Relaxed surfaces of In2PdNa (Fm-3m)

Miller indices refer to the conventional cell with roughly a = 6.8 Å. A slab's termination, or an adsorbate's site, needn't be the most stable one. Unless it was free, the lattice is the bulk crystal's, which may come from another functional.

A (100) slab (20 In, 10 Na and 10 Pd atoms), relaxed in r2SCAN:
40
Lattice="6.7993 0 0 0 6.7993 0 0 0 31.8182" pbc="T T F"
Na 4.507 0.958 7.58
Na 5.676 4.359 7.58
In 1.212 1.97 7.923
In 2.17 5.366 7.923
Pd 3.286 3.245 9.327
Pd 0.1 6.645 9.327
In 5.618 2.114 10.315
In 4.567 5.513 10.317
In 2.352 0.951 10.571
In 1.033 4.351 10.573
Na 3.52 3.302 12.265
Na 6.665 6.706 12.264
Pd 6.719 3.187 12.764
Pd 3.467 6.589 12.763
In 1.73 1.525 14.081
In 1.657 4.925 14.077
In 5.075 1.538 14.267
In 5.111 4.938 14.264
Na 0.111 3.198 15.891
Pd 3.331 3.241 15.892
Pd 0.056 6.638 15.89
Na 3.275 6.593 15.89
In 5.074 1.538 17.514
In 5.112 4.94 17.517
In 1.73 1.526 17.7
In 1.657 4.926 17.705
Pd 6.719 3.187 19.016
Pd 3.467 6.589 19.019
Na 3.522 3.303 19.516
Na 6.666 6.71 19.518
In 2.354 0.949 21.213
In 1.034 4.356 21.205
In 5.62 2.118 21.466
In 4.569 5.515 21.467
Pd 3.286 3.245 22.45
Pd 0.101 6.649 22.457
In 1.204 1.985 23.85
In 2.16 5.355 23.867
Na 4.504 0.956 24.195
Na 5.677 4.365 24.205

A (100) slab (10 In, 5 Na and 5 Pd atoms), relaxed in r2SCAN with the first 8 atoms held:
20
Lattice="4.8078 0 0 0 4.8078 0 0 0 30.1184" pbc="T T F"
In 2.404 0 12.509
In 0 2.404 12.509
Pd 0 0 14.209
Na 2.404 2.404 14.209
In 2.404 0 15.909
In 0 2.404 15.909
Na 0 0 17.609
Pd 2.404 2.404 17.609
Na 2.404 2.404 6.86
Pd 0 0 7.905
In 2.404 0 9.066
In 0 2.404 9.066
Na 0 0 10.833
Pd 2.404 2.404 10.889
In 2.404 0 19.332
In 0 2.404 19.332
Pd 0 0 20.848
Na 2.404 2.404 21.064
In 2.404 0 22.846
In 0 2.404 22.846
